Relaxed structures from a DFT study of an O vacancy holding one H in amorphous In-Zn oxide (In:Zn = 1:2)

They can include metastable forms and reference structures, such as a clean host or a free molecule. Learned potentials proposed many of the starting structures, and made any amorphous part.

A periodic cell (HIn24O83Zn48, charge +1), relaxed in r2SCAN:
156
Lattice="12.5277 0 0 0 12.5277 0 0 0 12.5277" pbc="T T T"
Zn 10.66 7.543 0.104
In 5.243 1.087 0.213
O 2.268 7.134 0.339
Zn 4.19 7.915 0.427
O 10.711 11.677 0.378
O 5.233 3.245 0.521
H 9.127 3.387 0.517
O 6.845 8.412 0.612
O 9.191 6.415 0.673
O 1.229 12.374 0.671
O 7.263 1.358 0.808
O 11.556 9.033 0.865
In 3.041 3.03 1.117
O 7.909 10.938 1.13
Zn 12.051 0.244 1.354
Zn 5.165 5.734 1.608
In 0.997 9.622 1.621
O 11.11 1.876 1.709
O 3.009 10.492 1.73
In 6.975 3.175 1.882
O 0.08 5.295 1.862
Zn 10.479 10.458 1.907
O 3.981 1.164 1.965
Zn 12.387 3.342 2.018
O 6.935 5.2 1.999
Zn 7.795 9.119 2.143
Zn 2.437 12.444 2.167
O 1.488 2.375 2.347
O 3.586 4.748 2.272
In 2.079 6.303 2.34
O 4.251 7.475 2.328
In 7.916 0.147 2.378
Zn 8.426 6.212 2.569
O 12.285 11.056 2.601
O 1.739 8.316 3.104
Zn 3.538 9.256 3.127
O 8.432 2.275 3.215
O 9.437 9.468 3.172
O 6.192 12.288 3.385
O 9.665 12.302 3.419
O 7.222 7.83 3.555
O 5.841 3.023 3.771
O 9.874 5.998 3.779
In 4.745 1.22 3.919
In 10.403 1.733 3.923
Zn 5.376 7.481 3.898
Zn 4.231 4.235 4.043
In 11.987 5.474 4.032
Zn 10.309 7.999 4.024
O 1.938 0.094 4.128
O 11.92 3.256 4.057
O 1.604 5.44 4.237
In 1.243 2.122 4.424
Zn 9.236 10.884 4.641
In 12.46 11.385 4.587
O 4.739 9.336 4.696
Zn 5.887 10.972 4.737
O 11.966 7.494 4.764
O 3.355 2.654 4.926
O 4.56 5.974 5.017
Zn 1.109 8.349 5.01
In 7.632 2.888 5.056
O 11.759 0.668 5.296
Zn 7.582 8.68 5.286
O 7.605 4.918 5.527
O 1.321 10.188 5.456
O 4.676 12.388 5.539
O 7.592 10.659 5.723
Zn 2.611 5.826 5.804
O 9.275 7.922 5.752
O 10.767 10.562 5.804
In 2.808 11.562 5.815
O 9.64 2.604 5.85
In 9.385 5.853 5.995
O 11.336 5.173 6.13
Zn 11.522 3.271 6.444
In 6.072 5.931 6.437
O 0.901 2.614 6.488
O 6.93 1.719 6.599
O 1.599 7.274 6.635
O 6.463 7.963 6.745
Zn 4.725 8.89 6.806
Zn 10.277 9.033 6.932
Zn 11.022 12.18 6.9
In 2.937 2.723 7.018
Zn 12.34 6.582 7.058
Zn 5.427 0.553 7.175
O 3.489 10.204 7.332
O 2.991 4.802 7.438
O 2.404 0.423 7.463
Zn 9.249 1.954 7.692
In 7.892 11.277 7.839
Zn 6.399 3.014 7.983
O 9.545 0.031 8.114
O 4.62 2.142 8.097
O 8.911 6.271 8.122
O 11.467 8.083 8.148
O 0.061 11.64 8.074
O 6.147 4.93 8.205
In 0.587 1.3 8.278
O 11.233 2.366 8.29
O 4.277 7.495 8.314
Zn 2.342 7.837 8.303
O 8.834 9.501 8.252
Zn 7.732 7.847 8.364
O 6.007 11.759 8.44
In 2.17 11.079 8.676
O 12.231 5.318 8.753
Zn 4.319 5.534 8.767
Zn 12.084 9.83 8.826
Zn 1.557 4.896 8.917
O 8.072 2.852 8.999
O 1.893 2.888 9.251
Zn 8.132 4.845 9.291
O 1.38 9.194 9.322
In 10.72 6.672 9.602
Zn 11.265 3.731 9.666
O 2.271 6.476 9.943
Zn 10.863 0.13 10.011
Zn 4.931 8.152 9.97
In 3.918 2.397 10.057
O 6.82 8.088 10.062
Zn 5.149 12.067 10.12
Zn 9.243 9.696 10.187
O 10.993 10.662 10.221
O 4.269 4.396 10.322
O 9.89 4.891 10.344
O 3.123 11.802 10.338
O 0.229 0.871 10.37
Zn 7.754 1.659 10.506
O 5.826 1.416 10.64
O 7.906 10.992 10.774
O 9.553 7.942 10.917
Zn 1.038 2.717 11.11
O 9.489 1.088 11.15
O 7.441 5.107 11.171
In 1.272 7.937 11.153
Zn 1.763 0.207 11.443
O 12.069 6.761 11.425
O 4.455 9.151 11.516
O 11.816 3.417 11.617
Zn 5.715 4.51 11.626
Zn 3.101 5.581 11.579
In 7.67 7.125 11.734
O 3.089 1.713 11.832
Zn 11.878 10.421 11.914
O 1.29 9.854 12.03
Zn 9.186 4.717 12.143
In 6.507 10.152 12.092
O 5.077 11.648 12.106
Zn 8.964 11.915 12.135
O 1.866 4.194 12.23
O 4.902 6.221 12.242
Zn 3.264 10.615 12.168
Zn 10.38 2.308 12.444
Zn 0.09 5.138 12.393

A periodic cell (HIn24O83Zn48, charge +1), relaxed in HSE06:
156
Lattice="12.5277 0 0 0 12.5277 0 0 0 12.5277" pbc="T T T"
Zn 10.67 7.544 0.089
In 5.245 1.1 0.211
O 2.252 7.116 0.342
Zn 4.159 7.894 0.424
O 10.713 11.671 0.379
O 5.236 3.248 0.516
H 9.114 3.387 0.496
O 6.897 8.418 0.595
O 9.196 6.421 0.661
O 1.239 12.38 0.672
O 7.245 1.357 0.844
O 11.555 9.027 0.882
In 3.053 3.031 1.119
O 7.9 10.951 1.179
Zn 12.054 0.233 1.353
Zn 5.166 5.73 1.607
In 0.992 9.626 1.628
O 11.121 1.874 1.714
O 2.995 10.489 1.737
In 6.959 3.166 1.896
O 0.082 5.288 1.873
Zn 10.487 10.458 1.917
O 3.99 1.172 1.969
Zn 12.401 3.331 2.035
O 6.936 5.179 2.003
Zn 7.809 9.11 2.156
Zn 2.444 12.45 2.172
O 3.582 4.746 2.273
In 2.074 6.291 2.338
O 4.248 7.474 2.329
In 7.896 0.157 2.41
O 1.512 2.391 2.358
Zn 8.438 6.189 2.553
O 12.291 11.054 2.61
O 1.717 8.3 3.087
Zn 3.515 9.241 3.127
O 8.432 2.279 3.222
O 9.456 9.457 3.178
O 6.176 12.3 3.398
O 9.649 12.315 3.423
O 7.22 7.824 3.552
O 5.84 3.015 3.77
O 9.893 5.994 3.769
In 4.743 1.227 3.925
In 10.402 1.73 3.925
Zn 5.369 7.495 3.897
Zn 4.235 4.232 4.04
In 11.994 5.466 4.04
Zn 10.315 7.981 4.039
O 1.928 0.112 4.139
O 11.931 3.242 4.067
O 1.601 5.455 4.236
In 1.263 2.13 4.422
Zn 9.256 10.876 4.632
In 12.46 11.401 4.587
O 4.728 9.328 4.693
Zn 5.859 10.975 4.735
O 11.966 7.474 4.809
O 3.359 2.658 4.941
O 4.571 5.965 5.02
Zn 1.101 8.355 5.007
In 7.637 2.887 5.052
O 11.738 0.658 5.295
Zn 7.579 8.666 5.283
O 1.336 10.203 5.401
O 7.63 4.911 5.511
O 4.647 12.392 5.534
O 7.585 10.647 5.687
O 9.636 2.597 5.84
Zn 2.617 5.842 5.804
O 9.267 7.903 5.755
O 10.779 10.551 5.801
In 2.785 11.583 5.833
In 9.399 5.843 5.988
O 11.333 5.157 6.123
Zn 11.53 3.25 6.427
In 6.101 5.919 6.401
O 0.916 2.587 6.484
O 6.876 1.746 6.561
O 1.607 7.285 6.64
O 6.444 7.943 6.726
Zn 4.695 8.874 6.803
Zn 10.257 9.028 6.932
Zn 11.018 12.164 6.91
In 2.934 2.737 7.024
Zn 12.327 6.606 7.028
Zn 5.404 0.559 7.173
O 3.47 10.214 7.327
O 2.979 4.805 7.436
O 2.399 0.411 7.488
Zn 9.264 1.949 7.686
In 7.875 11.277 7.767
O 9.492 0.025 8.041
Zn 6.386 3.014 7.968
O 4.597 2.145 8.107
O 8.913 6.262 8.101
O 0.065 11.647 8.089
O 6.132 4.93 8.161
O 11.456 8.096 8.151
O 8.805 9.517 8.235
In 0.596 1.297 8.284
O 11.25 2.357 8.285
O 4.269 7.519 8.343
Zn 2.333 7.838 8.319
Zn 7.731 7.838 8.336
O 6.025 11.775 8.432
O 12.226 5.336 8.741
Zn 4.326 5.544 8.744
In 2.178 11.074 8.689
Zn 12.09 9.834 8.843
Zn 1.55 4.906 8.907
O 8.067 2.852 8.976
O 1.893 2.894 9.252
Zn 8.135 4.847 9.281
O 1.38 9.2 9.342
In 10.723 6.674 9.589
Zn 11.272 3.745 9.65
O 2.256 6.478 9.954
O 6.839 8.057 10.039
Zn 4.961 8.17 9.991
Zn 10.918 0.127 10.105
In 3.923 2.42 10.062
Zn 5.166 12.073 10.126
Zn 9.216 9.711 10.166
O 10.987 10.664 10.232
O 4.282 4.406 10.307
O 9.892 4.9 10.325
O 0.255 0.879 10.377
O 3.128 11.773 10.353
Zn 7.763 1.652 10.472
O 5.827 1.422 10.643
O 7.893 10.97 10.835
O 9.574 7.952 10.895
Zn 1.043 2.728 11.108
O 9.491 1.08 11.159
O 7.441 5.139 11.158
In 1.269 7.927 11.162
Zn 1.789 0.215 11.449
O 12.075 6.758 11.421
O 4.482 9.155 11.549
O 11.817 3.425 11.608
Zn 5.721 4.528 11.625
Zn 3.098 5.569 11.569
In 7.705 7.15 11.709
O 3.103 1.724 11.823
Zn 11.863 10.39 11.927
O 1.28 9.828 12.048
Zn 9.179 4.735 12.122
O 5.086 11.664 12.119
O 1.874 4.184 12.24
In 6.503 10.176 12.161
Zn 3.271 10.606 12.176
Zn 8.954 11.916 12.163
O 4.882 6.211 12.251
Zn 0.1 5.137 12.4
Zn 10.386 2.317 12.453

A periodic cell (In24O84Zn48), relaxed in r2SCAN:
156
Lattice="12.5277 0 0 0 12.5277 0 0 0 12.5277" pbc="T T T"
Zn 10.688 7.659 0.01
In 5.279 1.099 0.233
Zn 10.22 2.4 0.18
O 2.292 6.986 0.324
O 10.789 11.763 0.277
O 5.514 3.313 0.52
O 9.21 6.547 0.537
Zn 4.371 7.749 0.462
O 6.723 8.398 0.572
O 1.325 12.289 0.71
O 7.306 1.206 0.823
O 11.574 9.075 0.898
O 9.017 3.782 0.996
O 7.909 10.897 1.107
In 2.864 2.878 1.191
Zn 5.162 5.196 1.35
Zn 12.153 0.244 1.406
In 1.033 9.577 1.704
O 11.114 1.805 1.815
In 7.183 3.147 1.862
O 0.078 5.249 1.878
O 3.081 10.397 1.874
Zn 10.467 10.53 1.891
O 3.983 1.154 1.994
Zn 12.334 3.33 2.099
Zn 7.675 9.128 2.134
O 3.537 4.568 2.243
Zn 8.815 5.598 2.186
In 2.163 6.269 2.344
Zn 2.518 12.325 2.251
O 1.343 2.196 2.409
O 6.839 5.34 2.365
O 4.249 7.33 2.353
In 7.861 0.053 2.467
O 12.298 11.04 2.621
O 1.785 8.263 3.132
O 9.396 9.415 3.066
Zn 3.707 9.023 3.216
O 8.372 2.109 3.339
O 6.072 12.188 3.308
Zn 5.817 6.762 3.403
O 9.69 12.206 3.364
O 6.68 8.443 3.631
O 5.855 2.991 3.744
O 9.871 5.898 3.723
In 4.757 1.203 3.947
Zn 10.236 7.915 3.861
In 10.372 1.693 3.953
Zn 4.218 4.151 4.048
In 12.022 5.472 4.043
O 11.889 3.261 4.121
O 1.635 5.441 4.231
O 1.941 12.48 4.158
In 1.154 1.962 4.501
O 11.926 7.519 4.584
Zn 9.248 10.774 4.586
In 12.479 11.33 4.628
Zn 5.843 10.923 4.706
O 3.294 2.591 4.891
O 4.309 9.716 4.934
O 4.607 5.869 4.961
Zn 1.062 8.324 4.978
In 7.583 2.958 5.09
O 11.784 0.659 5.255
Zn 7.513 8.692 5.298
O 7.542 4.988 5.584
O 9.237 7.941 5.631
O 1.224 10.117 5.637
O 7.574 10.693 5.649
O 4.684 12.427 5.585
In 2.921 11.318 5.732
O 9.616 2.691 5.845
Zn 2.648 5.806 5.799
O 10.757 10.558 5.791
In 9.358 5.88 5.958
O 11.326 5.258 6.145
Zn 11.49 3.333 6.422
O 0.847 2.65 6.506
In 5.976 5.994 6.5
O 6.882 1.817 6.64
O 1.604 7.271 6.601
O 6.452 8.015 6.796
Zn 4.746 8.941 6.775
Zn 10.255 9.001 6.873
Zn 10.982 12.17 6.914
In 2.905 2.655 6.98
Zn 12.399 6.566 7.125
Zn 5.429 0.586 7.193
O 2.307 0.442 7.311
O 2.97 4.745 7.414
O 3.383 10.082 7.508
Zn 9.193 2.003 7.677
In 7.85 11.297 7.703
O 9.394 0.092 7.857
Zn 2.393 8.248 8.046
O 4.575 2.126 8.107
Zn 6.316 3.067 8.053
O 8.888 6.386 8.069
O 11.496 8.145 8.107
O 0.011 11.715 8.112
O 8.854 9.564 8.22
In 0.505 1.334 8.293
O 11.194 2.422 8.282
O 6.078 4.991 8.268
O 4.232 7.483 8.262
Zn 7.718 7.946 8.397
O 5.97 11.7 8.389
In 2.132 11.268 8.661
O 12.243 5.358 8.771
Zn 4.177 5.534 8.836
Zn 12.094 9.884 8.831
Zn 1.558 4.88 8.911
O 8.043 2.914 9.009
Zn 8.096 4.931 9.177
O 1.791 2.866 9.288
O 1.401 9.301 9.364
In 10.741 6.762 9.569
Zn 11.221 3.763 9.654
Zn 4.855 8.162 9.918
In 3.783 2.206 10.04
O 2.367 6.366 9.978
O 6.76 8.266 10.074
Zn 5.218 12.093 10.095
O 3.183 12.337 10.076
O 9.866 4.978 10.198
Zn 9.265 9.851 10.152
O 4.21 4.22 10.298
O 11.063 10.688 10.285
O 0.314 0.892 10.512
Zn 7.783 1.687 10.496
Zn 11.057 0.13 10.686
O 5.869 1.409 10.655
O 9.547 8.047 10.839
O 7.913 11.092 10.797
Zn 0.834 2.736 11.122
O 7.431 5.224 11.053
In 1.426 7.899 11.115
O 9.478 1.19 11.292
Zn 5.771 4.409 11.385
O 12.11 6.826 11.391
Zn 1.941 0.208 11.541
O 4.365 9.046 11.533
Zn 3.066 5.418 11.61
O 11.628 3.5 11.672
In 7.665 7.208 11.67
O 3.253 1.703 11.988
Zn 9.216 4.816 11.956
In 6.499 10.142 12.012
Zn 11.978 10.352 11.951
O 1.392 9.783 12.106
O 5.002 11.608 12.063
O 4.901 6.066 12.176
O 1.756 4.064 12.258
Zn 8.859 12.038 12.258
Zn 0.052 5.186 12.423
Zn 3.342 10.471 12.433

A periodic cell (HIn24O83Zn48, charge -1), relaxed in r2SCAN:
156
Lattice="12.5277 0 0 0 12.5277 0 0 0 12.5277" pbc="T T T"
In 5.339 1.022 0.246
Zn 10.671 7.498 0.162
O 2.028 6.708 0.387
O 10.769 11.643 0.387
O 9.211 6.258 0.535
O 5.365 3.28 0.601
Zn 4.635 7.857 0.578
O 6.676 8.463 0.576
O 1.282 12.441 0.73
O 7.377 1.254 0.761
O 11.465 8.984 1.001
O 8.024 10.892 1.055
In 3.094 2.932 1.186
Zn 12.069 0.229 1.342
O 11.127 1.896 1.616
Zn 5.321 5.258 1.577
In 0.945 9.593 1.697
In 7.38 3.21 1.804
O 2.981 10.468 1.781
O 0.06 5.228 1.938
O 4.033 1.101 1.993
Zn 12.412 3.307 2.035
Zn 10.413 10.48 1.967
Zn 7.589 9.211 2.2
Zn 2.469 12.385 2.242
Zn 8.538 5.582 2.334
In 7.935 0.058 2.389
O 1.508 2.332 2.406
O 3.635 4.652 2.366
In 2.21 6.307 2.449
O 4.107 7.544 2.398
O 6.699 6.105 2.571
O 12.277 11.053 2.639
O 9.314 9.384 3.146
O 1.639 8.316 3.181
Zn 3.508 9.222 3.213
O 8.454 1.997 3.317
O 6.172 12.199 3.309
O 9.755 12.154 3.336
O 5.928 2.984 3.743
O 9.885 5.921 3.676
Zn 5.576 7.206 3.659
O 6.478 8.966 3.757
In 4.834 1.198 3.936
In 10.431 1.643 3.928
Zn 10.248 7.918 3.904
In 12.014 5.456 4.037
O 11.934 3.188 4.106
Zn 4.404 4.226 4.138
O 1.91 12.524 4.188
O 1.618 5.474 4.303
In 1.316 2.066 4.457
Zn 5.82 10.816 4.591
Zn 9.195 10.832 4.634
In 12.467 11.372 4.626
O 11.87 7.477 4.809
O 3.416 2.642 4.953
O 4.136 9.752 4.958
In 7.625 2.811 5.073
O 4.661 5.976 5.097
Zn 1.008 8.386 5.052
O 11.731 0.642 5.338
O 7.57 4.85 5.443
Zn 7.513 8.812 5.378
O 4.662 12.403 5.547
O 9.155 7.9 5.613
O 1.14 10.181 5.739
Zn 2.717 5.895 5.821
O 10.715 10.536 5.819
O 7.58 10.807 5.761
In 2.877 11.35 5.818
O 9.636 2.578 5.854
In 9.329 5.823 5.868
O 11.272 5.16 6.137
Zn 11.53 3.233 6.344
O 0.946 2.608 6.485
In 6.238 5.992 6.547
O 6.938 1.652 6.647
O 1.594 7.294 6.631
O 6.358 8.097 6.767
Zn 4.648 8.934 6.769
Zn 10.16 8.972 6.86
Zn 10.96 12.163 6.895
In 2.982 2.759 7.029
Zn 12.335 6.575 7.014
Zn 5.407 0.486 7.173
O 2.975 4.815 7.442
O 2.334 0.32 7.484
O 3.333 10.054 7.566
Zn 9.27 1.981 7.712
O 8.297 6.304 7.786
In 7.865 11.344 7.832
Zn 6.37 2.938 8.004
O 9.519 0.056 8.119
O 4.588 2.045 8.142
O 11.378 8.08 8.092
Zn 2.403 8.161 8.128
O 11.266 2.416 8.242
O 5.978 4.808 8.184
O 8.777 9.512 8.232
In 0.608 1.358 8.278
O 4.265 7.494 8.346
O 12.387 11.759 8.269
Zn 7.543 7.996 8.444
O 5.944 11.679 8.455
O 12.318 5.426 8.727
Zn 4.246 5.556 8.824
Zn 12.053 9.788 8.799
In 2.054 11.155 8.772
Zn 1.617 4.954 8.941
O 8.075 2.868 9.008
Zn 8.028 4.902 9.122
O 1.934 2.908 9.254
O 1.314 9.204 9.369
Zn 11.287 3.853 9.523
In 10.963 6.803 9.741
Zn 10.996 0.022 9.922
O 9.856 5.072 9.99
O 2.405 6.379 10.049
Zn 4.777 8.174 10.039
In 3.934 2.366 10.101
Zn 9.281 9.705 10.139
Zn 5.104 12.047 10.128
O 6.693 8.35 10.229
O 11.03 10.563 10.262
O 0.325 0.943 10.425
O 4.314 4.347 10.374
O 3.113 11.745 10.427
Zn 7.849 1.603 10.486
O 5.911 1.351 10.663
O 8.052 11.129 10.676
O 9.511 7.958 10.936
O 9.654 1.06 11.023
O 7.441 5.19 11.024
Zn 0.942 2.776 11.068
In 1.607 7.969 11.217
Zn 1.849 0.274 11.527
O 11.787 3.651 11.477
O 12.173 6.909 11.465
Zn 5.816 4.418 11.582
O 3.815 8.763 11.56
Zn 3.17 5.474 11.691
Zn 9.276 4.694 11.813
In 7.643 7.128 11.758
O 3.34 1.598 11.916
In 6.746 10.2 11.965
Zn 11.838 10.281 11.975
O 1.224 9.818 12.142
O 5.138 11.476 12.085
Zn 9.078 12.023 12.117
Zn 10.535 2.337 12.29
O 1.909 3.986 12.267
Zn 3.273 10.543 12.278
H 9.104 3.232 12.429
O 4.995 6.103 12.354
Zn 0.382 5.343 12.509

A periodic cell (HIn24O83Zn48, charge -1), relaxed in HSE06:
156
Lattice="12.5277 0 0 0 12.5277 0 0 0 12.5277" pbc="T T T"
In 5.349 1.057 0.248
Zn 10.681 7.503 0.15
O 2.008 6.698 0.401
O 10.768 11.636 0.397
O 9.21 6.274 0.516
O 5.378 3.279 0.588
Zn 4.664 7.834 0.586
O 6.702 8.461 0.558
O 1.284 12.453 0.733
O 7.386 1.222 0.775
O 11.461 8.981 1.023
O 8.039 10.886 1.134
In 3.106 2.94 1.191
Zn 12.066 0.22 1.343
O 11.13 1.897 1.597
Zn 5.352 5.213 1.58
In 0.935 9.609 1.709
In 7.459 3.189 1.763
O 2.964 10.481 1.79
O 0.042 5.21 1.947
O 4.043 1.119 1.996
Zn 12.419 3.287 2.049
Zn 10.405 10.481 1.981
Zn 7.606 9.17 2.227
Zn 2.469 12.405 2.246
Zn 8.535 5.573 2.32
In 7.925 0.059 2.429
O 1.533 2.344 2.417
O 3.642 4.652 2.365
In 2.225 6.313 2.448
O 4.089 7.558 2.4
O 6.7 6.125 2.559
O 12.274 11.054 2.657
O 1.621 8.317 3.169
Zn 3.485 9.228 3.214
O 9.329 9.363 3.165
O 8.462 1.984 3.329
O 6.162 12.21 3.324
O 9.747 12.159 3.351
Zn 5.559 7.195 3.644
O 5.925 2.973 3.747
O 9.897 5.913 3.667
O 6.466 8.954 3.757
In 4.838 1.206 3.941
Zn 10.257 7.896 3.923
In 10.425 1.636 3.953
In 12.019 5.447 4.032
O 11.946 3.16 4.117
Zn 4.413 4.22 4.132
O 1.894 0.012 4.199
O 1.618 5.494 4.288
In 1.343 2.072 4.456
Zn 5.805 10.806 4.577
Zn 9.219 10.812 4.636
In 12.462 11.396 4.633
O 11.874 7.45 4.841
O 3.417 2.654 4.972
Zn 1.002 8.391 5.046
O 4.125 9.757 4.958
In 7.618 2.817 5.055
O 4.665 5.966 5.1
O 11.697 0.63 5.357
O 7.585 4.849 5.411
Zn 7.504 8.79 5.371
O 4.626 12.413 5.538
O 9.149 7.879 5.619
O 1.137 10.194 5.707
O 7.571 10.784 5.729
O 9.622 2.586 5.844
In 9.338 5.805 5.847
Zn 2.715 5.917 5.813
O 10.72 10.521 5.833
In 2.865 11.346 5.827
O 11.269 5.142 6.12
Zn 11.54 3.215 6.335
O 0.97 2.574 6.484
In 6.261 5.971 6.519
O 6.879 1.681 6.601
O 1.594 7.308 6.631
O 6.337 8.064 6.745
Zn 4.627 8.909 6.762
Zn 10.138 8.962 6.871
Zn 10.94 12.145 6.917
In 2.979 2.805 7.035
Zn 12.315 6.596 6.986
Zn 5.374 0.499 7.165
O 2.958 4.84 7.44
O 2.312 0.267 7.517
O 3.323 10.049 7.559
Zn 9.279 1.98 7.697
O 8.286 6.278 7.747
In 7.833 11.333 7.766
Zn 6.356 2.933 7.991
O 9.442 0.055 8.056
O 4.553 2.052 8.147
O 5.963 4.803 8.143
O 11.369 8.095 8.107
Zn 2.39 8.157 8.146
O 11.285 2.41 8.232
O 8.738 9.521 8.223
In 0.624 1.35 8.283
O 12.346 11.788 8.311
O 4.251 7.51 8.371
Zn 7.533 7.972 8.415
O 5.955 11.711 8.453
O 12.314 5.446 8.708
Zn 4.255 5.568 8.802
Zn 12.057 9.797 8.825
In 2.088 11.138 8.801
Zn 1.611 4.98 8.942
O 8.07 2.872 8.979
Zn 8.033 4.903 9.112
O 1.938 2.92 9.246
O 1.318 9.221 9.388
Zn 11.288 3.868 9.5
In 10.982 6.808 9.742
Zn 11.064 0.008 9.961
O 9.861 5.092 9.97
In 3.935 2.392 10.103
O 2.387 6.394 10.069
Zn 4.797 8.182 10.061
Zn 9.249 9.719 10.124
Zn 5.134 12.063 10.148
O 6.708 8.293 10.193
O 11.015 10.55 10.282
O 0.365 0.953 10.43
O 4.32 4.361 10.355
Zn 7.872 1.61 10.454
O 3.133 11.722 10.454
O 5.921 1.368 10.666
O 8.034 11.107 10.756
O 9.533 7.969 10.919
O 9.677 1.046 11.001
O 7.439 5.219 11.008
Zn 0.952 2.793 11.06
In 1.612 7.968 11.244
Zn 1.876 0.281 11.537
O 11.795 3.659 11.453
O 12.178 6.913 11.462
Zn 5.816 4.442 11.572
O 3.823 8.758 11.584
Zn 3.166 5.473 11.692
In 7.68 7.155 11.72
Zn 9.268 4.719 11.796
O 3.357 1.614 11.906
Zn 11.818 10.253 11.992
In 6.754 10.256 12.084
O 5.149 11.507 12.114
Zn 9.089 12.042 12.13
O 1.212 9.799 12.163
Zn 10.553 2.342 12.27
H 9.086 3.207 12.323
O 1.922 3.979 12.277
Zn 3.28 10.534 12.295
O 4.969 6.08 12.375
Zn 0.391 5.345 12.525

A periodic cell (HIn24O83Zn48, charge +1), relaxed in r2SCAN:
156
Lattice="12.5277 0 0 0 12.5277 0 0 0 12.5277" pbc="T T T"
Zn 0.383 5.584 0.121
Zn 10.688 7.62 0.095
In 5.301 1.133 0.297
O 2.003 6.864 0.437
O 10.702 11.792 0.4
O 7.501 0.917 0.549
O 5.969 3.215 0.616
O 9.278 6.289 0.584
Zn 4.602 7.69 0.57
O 6.647 8.378 0.618
O 1.299 12.359 0.787
In 8.123 2.95 1.034
O 11.449 9.106 0.953
In 2.762 2.896 1.286
O 7.953 10.797 1.254
Zn 12.13 0.206 1.551
Zn 5.406 4.844 1.646
O 10.974 1.76 1.694
In 0.908 9.575 1.74
Zn 12.176 3.359 1.872
O 2.969 10.423 1.924
Zn 10.329 10.529 1.94
O 3.959 1.195 2.039
O 0.068 5.309 2.037
O 3.568 4.556 2.295
Zn 7.604 9.145 2.297
Zn 2.499 12.34 2.312
O 1.182 2.233 2.396
Zn 8.634 5.881 2.405
O 4.095 7.491 2.416
In 7.784 0.065 2.463
In 2.206 6.314 2.482
O 6.781 5.769 2.576
O 12.199 11.032 2.701
O 8.296 2.207 3.051
O 1.62 8.315 3.245
O 9.368 9.368 3.2
Zn 3.535 9.136 3.308
O 6.001 12.233 3.315
O 9.561 12.216 3.431
Zn 5.622 7.006 3.509
In 10.289 1.684 3.818
O 9.889 5.974 3.787
O 6.471 8.75 3.77
In 4.716 1.279 4.005
O 5.655 3.117 3.993
Zn 10.311 7.968 4.045
O 11.787 3.247 4.097
In 12.029 5.437 4.109
Zn 4.027 4.222 4.189
O 1.862 12.485 4.209
O 1.663 5.426 4.333
In 1.062 1.995 4.485
Zn 9.175 10.792 4.665
Zn 5.764 10.878 4.657
In 12.447 11.348 4.691
O 3.133 2.591 4.926
In 7.502 3.03 4.891
O 11.9 7.455 4.948
O 4.503 5.999 5.019
O 4.165 9.761 5.03
Zn 1.02 8.421 5.111
O 11.689 0.689 5.222
Zn 7.474 8.729 5.385
O 4.636 12.468 5.615
O 9.473 2.571 5.673
O 7.556 4.982 5.662
O 9.173 7.96 5.732
O 7.492 10.738 5.722
In 2.865 11.385 5.839
Zn 2.612 5.92 5.913
O 1.126 10.201 5.855
O 10.684 10.598 5.879
In 9.346 5.901 6.013
Zn 11.364 3.193 6.25
O 11.253 5.147 6.196
O 0.769 2.641 6.534
In 5.949 5.994 6.472
O 6.907 1.882 6.608
O 1.561 7.339 6.712
Zn 4.694 8.954 6.835
Zn 10.873 12.322 6.83
O 6.407 8.011 6.855
In 2.812 2.726 7.006
Zn 12.268 6.652 7.036
Zn 10.181 9.043 6.978
Zn 5.451 0.641 7.181
O 2.148 0.406 7.434
Zn 8.868 1.935 7.465
O 2.932 4.799 7.485
O 3.402 10.167 7.619
In 7.748 11.223 7.78
O 9.306 0.064 7.989
Zn 6.224 3.14 7.993
O 4.503 2.155 8.092
O 11.027 2.359 8.143
Zn 2.372 8.356 8.097
O 8.924 6.37 8.171
O 11.433 8.163 8.176
O 6.046 5.052 8.273
O 4.181 7.553 8.331
O 8.735 9.502 8.311
In 0.433 1.455 8.388
O 12.145 11.988 8.381
Zn 7.625 7.857 8.477
O 5.927 11.804 8.465
O 12.193 5.412 8.757
In 2.156 11.328 8.801
Zn 1.526 5.013 8.948
Zn 4.168 5.597 8.881
Zn 12.058 9.886 8.89
O 7.967 2.936 8.958
Zn 8.124 4.887 9.12
Zn 10.994 3.895 9.176
O 1.729 2.946 9.323
O 1.368 9.434 9.399
In 10.762 6.765 9.688
Zn 10.578 12.459 9.672
Zn 4.802 8.162 10.033
In 3.736 2.232 10.058
O 2.377 6.395 10.085
O 6.698 8.087 10.195
Zn 9.169 9.718 10.239
Zn 5.166 12.12 10.177
O 3.105 12.483 10.208
O 4.201 4.247 10.32
O 9.89 4.889 10.345
O 10.929 10.578 10.301
Zn 7.759 1.645 10.402
O 5.843 1.424 10.7
O 0.101 1.239 10.819
O 9.548 1.065 10.918
O 7.907 11.06 10.851
O 7.316 5.158 10.994
O 9.478 7.957 10.976
Zn 0.76 3.067 11.146
In 1.574 8.027 11.196
H 7.99 4.606 11.43
O 12.136 6.95 11.404
Zn 5.642 4.286 11.532
Zn 1.803 0.467 11.643
O 3.872 8.771 11.586
Zn 3.128 5.479 11.72
In 7.691 7.114 11.803
Zn 11.854 10.474 11.991
Zn 10.996 1.7 12.113
O 3.336 1.814 12.072
O 4.972 11.521 12.105
O 1.259 9.873 12.169
In 6.612 10.244 12.22
Zn 8.917 12.125 12.201
O 11.668 3.624 12.271
O 1.805 4.145 12.328
Zn 9.956 4.528 12.29
O 4.928 5.894 12.474
Zn 3.268 10.446 12.502
